Relaxed structures from a DFT study of Rh on Si's site at the 90° Shockley partial in Si (Fd-3m)

They can include metastable forms and reference structures, such as a clean host or a free molecule. Learned potentials proposed many of the starting structures, and made any amorphous part.

The defect in the dipole's cell (RhSi575, charge +1, net moment 0.5 μB), relaxed in r2SCAN:
576
Lattice="18.8602 -18.9094 0.0129 21.0645 18.9094 -0.0214 0 0 15.3992" pbc="T T T"
Si 21.816 -15.347 0.014
Si 21.729 -12.988 0.011
Si 17.27 -12.214 0.008
Si 23.916 -12.158 0.011
Si 10.541 -9.875 0.008
Si 17.254 -9.846 0.008
Si 23.899 -9.814 0.011
Si 19.483 -9.055 0.01
Si 19.527 -6.693 0.013
Si 26.137 -6.693 0.009
Si 8.26 -5.883 0.006
Si 15.071 -5.902 0.006
Si 21.757 -5.898 0.012
Si 28.349 -5.938 0.03
Si 34.845 -3.69 0.008
Si 28.414 -3.599 0.049
Si 15.174 -3.534 0.008
Si 21.873 -3.54 0.016
Si 3.677 -2.757 0.013
Si 17.45 -2.761 0.011
Si 24.11 -2.743 0.012
Si 17.748 -0.41 0.021
Si 24.388 -0.394 0.001
Si 1.061 0.395 0.011
Si 19.989 0.393 0.008
Si 20.259 2.745 0.014
Si 26.965 2.726 0.014
Si 7.331 2.793 0
Si 13.74 2.891 0.02
Si 29.274 3.43 0.038
Si 22.505 3.544 0.017
Si 15.951 3.597 0.011
Si 29.338 5.826 0.015
Si 16.013 5.933 0.01
Si 22.614 5.903 0.01
Si 31.586 6.628 -0.011
Si 18.225 6.7 0.005
Si 24.856 6.684 0.013
Si 18.25 9.047 0.002
Si 24.89 9.05 0.003
Si 13.847 9.827 0.013
Si 20.457 9.843 -0.003
Si 27.126 9.829 0.008
Si 13.828 12.162 0.035
Si 20.424 12.199 -0.01
Si 27.104 12.205 -0.004
Si 16.037 12.898 -0.004
Si 22.632 12.993 -0.011
Si 22.533 15.353 -0.017
Si 30.624 -2.885 0.122
Si 3.331 -0.398 0.07
Si 7.62 0.429 0.071
Si 13.35 0.608 0.268
Si 31.027 -0.606 0.525
Si 11.133 0.615 1.258
Si 33.249 -0.603 1.604
Si 11.723 -3.427 1.807
Si 10.572 2.866 1.76
Si 16.29 -16.154 1.916
Si 18.498 -15.351 1.928
Si 18.405 -12.993 1.93
Si 25.016 -12.957 1.923
Si 13.88 -12.264 1.927
Si 20.616 -12.201 1.933
Si 13.887 -9.869 1.923
Si 20.592 -9.842 1.933
Si 27.184 -9.817 1.91
Si 16.128 -9.068 1.936
Si 29.405 -9.098 1.929
Si 9.428 -9.045 1.936
Si 22.802 -9.041 1.936
Si 29.406 -6.78 1.938
Si 16.17 -6.69 1.941
Si 22.839 -6.689 1.939
Si 9.436 -6.639 1.926
Si 18.419 -5.91 1.94
Si 25.054 -5.906 1.933
Si 11.689 -5.827 1.867
Si 25.15 -3.554 1.942
Si 4.832 -3.534 1.942
Si 18.53 -3.546 1.947
Si 33.739 -2.882 1.899
Si 20.783 -2.753 1.941
Si 14.063 -2.704 1.913
Si 21.032 -0.398 1.946
Si 27.558 -0.417 1.944
Si 23.287 0.402 1.922
Si 37.658 0.393 1.86
Si 16.966 2.749 1.943
Si 4.063 2.763 1.929
Si 23.599 2.751 1.944
Si 32.7 3.37 1.906
Si 19.192 3.538 1.943
Si 6.217 3.609 1.903
Si 12.707 3.728 1.923
Si 32.704 5.789 1.906
Si 19.297 5.894 1.934
Si 25.972 5.888 1.939
Si 12.729 6.036 1.931
Si 14.946 6.732 1.932
Si 21.519 6.693 1.935
Si 8.336 6.769 1.864
Si 28.262 9.032 1.933
Si 14.953 9.06 1.935
Si 21.556 9.054 1.927
Si 17.159 9.825 1.932
Si 23.78 9.847 1.927
Si 17.129 12.162 1.93
Si 23.756 12.212 1.919
Si 19.313 12.984 1.914
Si 25.98 13.008 1.922
Si 19.216 15.338 1.903
Si 21.399 16.144 1.905
Si 21.044 18.499 1.896
Si 31.602 -6.023 2.004
Si 27.364 -2.781 1.963
Si 7.057 -2.705 1.953
Si 14.533 -0.375 2.016
Si 4.46 0.414 1.993
Si 16.755 0.394 1.972
Si 30.35 2.631 2.004
Si 25.879 3.52 1.954
Si 28.236 6.634 1.956
Si 31.584 -3.702 2.061
Si 6.777 -0.34 2.104
Si 29.769 0.322 2.261
Si 11.234 -0.342 3.468
Si 34.237 0.333 3.615
Si 36.546 -0.421 3.749
Si 9.461 3.683 3.696
Si 15.051 -13.014 3.847
Si 26.087 -9.069 3.843
Si 12.774 -9.035 3.842
Si 12.795 -6.634 3.823
Si 34.812 -3.607 3.848
Si 10.662 -2.65 3.755
Si 1.065 0.402 3.826
Si 26.508 0.375 3.85
Si 33.967 2.697 3.8
Si 13.68 2.782 3.833
Si 36.191 3.527 3.817
Si 9.442 6.008 3.767
Si 31.599 6.63 3.842
Si 20.417 12.192 3.84
Si 27.148 12.253 3.843
Si 16.022 12.955 3.845
Si 22.622 12.986 3.84
Si 22.519 15.345 3.83
Si 18.106 16.145 3.818
Si 19.624 -16.146 3.855
Si 21.816 -15.345 3.863
Si 21.721 -12.992 3.859
Si 17.276 -12.217 3.854
Si 23.916 -12.195 3.857
Si 10.545 -9.874 3.856
Si 17.258 -9.85 3.856
Si 23.886 -9.85 3.859
Si 19.484 -9.062 3.859
Si 19.525 -6.7 3.862
Si 26.095 -6.741 3.858
Si 28.31 -6.04 3.857
Si 15.059 -5.874 3.865
Si 21.75 -5.904 3.864
Si 8.324 -5.804 3.86
Si 28.331 -3.733 3.868
Si 15.136 -3.496 3.875
Si 21.86 -3.548 3.866
Si 8.31 -3.388 3.852
Si 3.655 -2.763 3.857
Si 24.085 -2.757 3.865
Si 17.433 -2.748 3.876
Si 3.308 -0.405 3.86
Si 17.726 -0.397 3.941
Si 24.294 -0.401 3.867
Si 13.433 0.423 3.909
Si 19.995 0.392 3.906
Si 20.267 2.745 3.871
Si 26.972 2.705 3.893
Si 7.284 2.894 3.856
Si 15.898 3.546 3.862
Si 22.513 3.543 3.87
Si 29.347 5.821 3.904
Si 15.989 5.898 3.859
Si 22.624 5.907 3.86
Si 18.208 6.673 3.858
Si 24.867 6.695 3.861
Si 11.638 6.769 3.854
Si 18.242 9.022 3.852
Si 11.637 9.088 3.861
Si 24.907 9.068 3.851
Si 13.859 9.804 3.869
Si 20.446 9.833 3.85
Si 27.149 9.86 3.854
Si 13.848 12.124 3.89
Si 30.471 -2.884 3.989
Si 29.307 3.423 3.958
Si 7.69 0.603 4.121
Si 29.903 -0.635 4.455
Si 9.897 0.606 5.124
Si 27.728 -0.608 5.571
Si 10.435 2.851 5.63
Si 11.714 -3.436 5.741
Si 33.434 -0.43 5.663
Si 37.662 0.395 5.682
Si 8.349 6.749 5.717
Si 19.217 15.344 5.744
Si 21.073 18.508 5.732
Si 16.28 -16.154 5.77
Si 18.492 -15.359 5.782
Si 18.401 -12.998 5.784
Si 25.013 -12.943 5.797
Si 13.933 -12.208 5.774
Si 20.612 -12.209 5.787
Si 20.585 -9.85 5.788
Si 13.913 -9.832 5.766
Si 27.191 -9.826 5.765
Si 22.794 -9.058 5.784
Si 29.399 -9.063 5.795
Si 9.429 -9.05 5.784
Si 16.15 -9.049 5.781
Si 16.187 -6.681 5.781
Si 22.824 -6.709 5.79
Si 29.4 -6.742 5.804
Si 9.436 -6.647 5.782
Si 31.612 -6.015 5.819
Si 18.433 -5.906 5.788
Si 25.035 -5.938 5.785
Si 11.684 -5.834 5.762
Si 25.104 -3.6 5.795
Si 4.815 -3.547 5.774
Si 18.547 -3.547 5.792
Si 27.315 -2.892 5.78
Si 20.8 -2.752 5.798
Si 33.709 -2.795 5.753
Si 7.026 -2.705 5.768
Si 14.025 -2.699 5.824
Si 21.085 -0.401 5.822
Si 4.295 0.408 5.815
Si 23.327 0.401 5.824
Si 16.951 2.744 5.793
Si 4.062 2.774 5.778
Si 23.603 2.753 5.799
Si 19.185 3.528 5.791
Si 25.874 3.529 5.801
Si 32.847 3.508 5.762
Si 6.223 3.63 5.799
Si 12.65 3.583 5.759
Si 12.695 5.93 5.769
Si 19.295 5.887 5.783
Si 25.971 5.895 5.79
Si 32.777 5.881 5.763
Si 14.912 6.686 5.783
Si 21.519 6.686 5.783
Si 28.228 6.656 5.807
Si 14.938 9.024 5.791
Si 21.555 9.048 5.774
Si 28.259 9.045 5.784
Si 17.145 9.808 5.768
Si 23.778 9.839 5.775
Si 17.125 12.152 5.754
Si 23.751 12.204 5.765
Si 19.309 12.985 5.76
Si 25.972 12.998 5.764
Si 21.404 16.149 5.753
Si 31.589 -3.697 5.854
Si 6.51 -0.373 5.881
Si 16.598 0.4 5.865
Si 30.624 2.681 5.855
Si 14.272 -0.338 5.957
Si 31.252 0.378 6.032
Si 9.804 -0.374 7.311
Si 34.827 -3.642 7.64
Si 10.409 -2.681 7.596
Si 36.694 -0.417 7.649
Si 26.851 0.333 7.624
Si 34.484 0.379 7.583
Si 9.456 3.679 7.59
Si 9.434 6.004 7.646
Si 19.621 -16.148 7.712
Si 21.814 -15.348 7.717
Si 15.062 -12.996 7.707
Si 21.727 -12.988 7.713
Si 17.285 -12.202 7.712
Si 23.914 -12.159 7.714
Si 10.548 -9.866 7.711
Si 17.262 -9.835 7.712
Si 23.898 -9.815 7.713
Si 12.785 -9.054 7.694
Si 19.49 -9.05 7.715
Si 26.106 -9.033 7.691
Si 12.818 -6.668 7.675
Si 19.532 -6.687 7.72
Si 26.135 -6.693 7.71
Si 8.261 -5.883 7.705
Si 15.076 -5.897 7.708
Si 21.763 -5.895 7.72
Si 28.347 -5.928 7.728
Si 28.396 -3.587 7.739
Si 8.184 -3.509 7.696
Si 15.179 -3.531 7.712
Si 21.882 -3.534 7.728
Si 3.676 -2.754 7.715
Si 17.457 -2.758 7.718
Si 24.122 -2.744 7.727
Si 17.762 -0.409 7.735
Si 24.512 -0.404 7.688
Si 1.052 0.396 7.721
Si 20.012 0.389 7.734
Si 20.264 2.742 7.719
Si 27.035 2.696 7.684
Si 33.999 2.712 7.695
Si 7.329 2.794 7.701
Si 13.737 2.89 7.72
Si 29.344 3.409 7.743
Si 22.51 3.539 7.721
Si 36.212 3.547 7.691
Si 15.948 3.598 7.712
Si 29.365 5.815 7.717
Si 16.012 5.933 7.71
Si 22.617 5.9 7.711
Si 31.606 6.641 7.69
Si 11.638 6.75 7.689
Si 18.223 6.7 7.703
Si 24.858 6.681 7.712
Si 18.25 9.046 7.695
Si 24.892 9.049 7.703
Si 11.638 9.076 7.699
Si 13.853 9.817 7.714
Si 20.455 9.846 7.696
Si 27.126 9.835 7.705
Si 13.839 12.147 7.731
Si 20.423 12.203 7.686
Si 27.103 12.209 7.694
Si 16.032 12.931 7.668
Si 22.631 12.997 7.69
Si 22.531 15.357 7.683
Si 18.115 16.133 7.666
Si 30.616 -2.886 7.811
Si 3.326 -0.397 7.777
Si 7.617 0.43 7.77
Si 13.346 0.608 7.969
Si 31.102 -0.619 8.165
Si 11.128 0.614 8.957
Si 33.258 -0.651 9.314
Si 11.722 -3.426 9.507
Si 10.57 2.866 9.461
Si 16.296 -16.152 9.635
Si 18.504 -15.349 9.64
Si 18.409 -12.989 9.637
Si 25.019 -12.949 9.625
Si 13.888 -12.257 9.631
Si 20.621 -12.195 9.638
Si 13.892 -9.863 9.627
Si 20.6 -9.836 9.638
Si 27.19 -9.802 9.615
Si 16.132 -9.063 9.639
Si 29.403 -9.067 9.638
Si 9.43 -9.042 9.636
Si 22.812 -9.031 9.641
Si 16.175 -6.685 9.645
Si 22.857 -6.679 9.646
Si 9.437 -6.637 9.626
Si 18.425 -5.905 9.645
Si 25.075 -5.888 9.64
Si 11.689 -5.826 9.568
Si 4.83 -3.533 9.643
Si 33.772 -2.915 9.575
Si 14.061 -2.704 9.613
Si 23.408 0.386 9.633
Si 37.663 0.396 9.605
Si 23.629 2.742 9.633
Si 4.065 2.766 9.631
Si 16.965 2.751 9.642
Si 32.717 3.386 9.615
Si 19.191 3.541 9.641
Si 25.911 3.494 9.624
Si 6.219 3.614 9.605
Si 12.705 3.728 9.624
Si 32.714 5.801 9.613
Si 19.296 5.897 9.631
Si 25.985 5.872 9.625
Si 12.728 6.035 9.632
Si 28.241 6.643 9.638
Si 14.946 6.731 9.634
Si 21.519 6.695 9.631
Si 8.338 6.78 9.568
Si 28.263 9.038 9.625
Si 14.953 9.058 9.638
Si 21.555 9.056 9.624
Si 17.157 9.828 9.618
Si 23.779 9.847 9.624
Si 17.127 12.167 9.603
Si 23.755 12.213 9.618
Si 19.312 12.982 9.612
Si 25.979 13.009 9.621
Si 19.211 15.335 9.595
Si 21.396 16.144 9.608
Si 21.051 18.498 9.624
Si 29.409 -6.739 9.651
Si 31.614 -6.023 9.692
Si 31.611 -3.704 9.746
Si 18.541 -3.54 9.654
Si 25.185 -3.538 9.655
Si 27.405 -2.759 9.678
Si 7.055 -2.705 9.653
Si 20.8 -2.748 9.652
Si 14.53 -0.375 9.715
Si 21.109 -0.399 9.654
Si 27.742 -0.423 9.681
Si 4.462 0.417 9.696
Si 16.749 0.396 9.671
Si 30.405 2.589 9.724
Si 6.778 -0.339 9.805
Si 29.998 0.217 9.996
Si 11.231 -0.343 11.165
Si 34.139 0.294 11.35
Si 9.461 3.684 11.395
Si 12.772 -9.036 11.543
Si 26.126 -9.002 11.546
Si 12.794 -6.635 11.524
Si 34.832 -3.663 11.524
Si 10.66 -2.65 11.454
Si 36.504 -0.45 11.475
Si 1.08 0.407 11.539
Si 33.933 2.668 11.522
Si 13.68 2.78 11.53
Si 36.171 3.507 11.531
Si 9.443 6.009 11.466
Si 31.594 6.633 11.542
Si 24.871 6.687 11.546
Si 18.239 9.03 11.546
Si 24.909 9.063 11.543
Si 20.446 9.833 11.548
Si 27.148 9.861 11.547
Si 20.415 12.19 11.539
Si 27.147 12.253 11.541
Si 16.03 12.916 11.534
Si 22.622 12.983 11.54
Si 22.516 15.341 11.532
Si 18.108 16.128 11.522
Si 19.636 -16.14 11.562
Si 21.827 -15.332 11.567
Si 15.038 -13.03 11.553
Si 21.737 -12.974 11.562
Si 17.267 -12.224 11.559
Si 23.934 -12.165 11.559
Si 10.545 -9.872 11.557
Si 17.257 -9.855 11.559
Si 23.92 -9.81 11.56
Si 19.486 -9.06 11.561
Si 19.535 -6.696 11.564
Si 26.175 -6.65 11.563
Si 15.057 -5.874 11.565
Si 21.765 -5.893 11.567
Si 28.397 -5.868 11.571
Si 8.323 -5.804 11.56
Si 15.134 -3.496 11.574
Si 21.89 -3.536 11.574
Si 28.532 -3.501 11.586
Si 8.31 -3.388 11.551
Si 3.653 -2.765 11.558
Si 17.43 -2.746 11.574
Si 24.128 -2.737 11.578
Si 30.715 -2.579 11.639
Si 3.317 -0.405 11.566
Si 17.732 -0.397 11.629
Si 24.444 -0.392 11.6
Si 13.429 0.423 11.606
Si 20.005 0.393 11.584
Si 26.724 0.371 11.627
Si 20.273 2.746 11.562
Si 26.989 2.723 11.583
Si 7.286 2.895 11.556
Si 15.898 3.548 11.561
Si 22.522 3.54 11.553
Si 29.291 3.457 11.62
Si 29.343 5.842 11.582
Si 15.99 5.9 11.559
Si 22.626 5.905 11.551
Si 18.206 6.68 11.554
Si 11.637 6.772 11.553
Si 11.636 9.092 11.559
Si 13.856 9.807 11.57
Si 13.842 12.127 11.591
Rh 31.529 -0.379 11.741
Si 7.694 0.604 11.82
Si 9.899 0.606 12.824
Si 10.438 2.851 13.328
Si 11.712 -3.436 13.439
Si 33.341 -0.649 13.36
Si 37.648 0.383 13.381
Si 8.353 6.757 13.414
Si 21.068 18.505 13.429
Si 16.277 -16.164 13.472
Si 18.489 -15.359 13.483
Si 18.403 -12.997 13.484
Si 25.018 -12.937 13.496
Si 13.889 -12.253 13.475
Si 20.617 -12.199 13.486
Si 13.892 -9.863 13.465
Si 20.598 -9.838 13.486
Si 27.198 -9.816 13.461
Si 16.132 -9.068 13.479
Si 9.426 -9.049 13.483
Si 22.811 -9.033 13.482
Si 29.401 -9.049 13.488
Si 16.177 -6.694 13.479
Si 22.859 -6.678 13.488
Si 29.408 -6.723 13.499
Si 9.434 -6.647 13.481
Si 31.607 -5.985 13.514
Si 18.425 -5.913 13.484
Si 25.08 -5.88 13.485
Si 11.682 -5.834 13.462
Si 31.609 -3.656 13.532
Si 4.816 -3.55 13.474
Si 18.542 -3.552 13.487
Si 25.2 -3.529 13.498
Si 33.796 -2.921 13.485
Si 20.795 -2.752 13.489
Si 27.435 -2.757 13.508
Si 7.027 -2.707 13.467
Si 14.022 -2.699 13.521
Si 21.078 -0.401 13.498
Si 27.898 -0.439 13.544
Si 4.307 0.41 13.515
Si 23.318 0.405 13.487
Si 30.446 2.595 13.522
Si 16.953 2.744 13.488
Si 4.07 2.776 13.478
Si 23.597 2.757 13.49
Si 32.73 3.404 13.462
Si 19.187 3.532 13.483
Si 25.864 3.538 13.49
Si 6.229 3.635 13.498
Si 12.652 3.581 13.457
Si 32.721 5.81 13.461
Si 12.697 5.927 13.464
Si 19.295 5.892 13.479
Si 25.964 5.902 13.483
Si 14.912 6.689 13.484
Si 21.521 6.685 13.477
Si 28.221 6.663 13.495
Si 14.936 9.028 13.493
Si 21.555 9.047 13.471
Si 28.255 9.049 13.479
Si 17.146 9.804 13.471
Si 23.78 9.834 13.47
Si 17.125 12.144 13.462
Si 23.751 12.2 13.463
Si 19.308 12.977 13.463
Si 25.973 12.994 13.464
Si 19.212 15.334 13.453
Si 21.399 16.144 13.455
Si 6.518 -0.373 13.58
Si 16.594 0.401 13.552
Si 14.269 -0.337 13.651
Si 30.321 0.18 13.66
Si 9.807 -0.374 15.012
Si 34.381 0.336 15.211
Si 10.41 -2.681 15.296
Si 36.632 -0.428 15.313
Si 9.458 3.678 15.287
Si 9.435 6.002 15.341
Si 19.625 -16.15 15.407
Si 15.044 -13.016 15.401
Si 12.777 -9.062 15.391
Si 26.106 -9.033 15.387
Si 12.814 -6.674 15.372
Si 8.185 -3.51 15.395
Si 26.655 0.381 15.365
Si 33.953 2.676 15.369
Si 36.176 3.525 15.378
Si 11.641 6.744 15.381
Si 11.64 9.069 15.386
Si 18.113 16.128 15.377
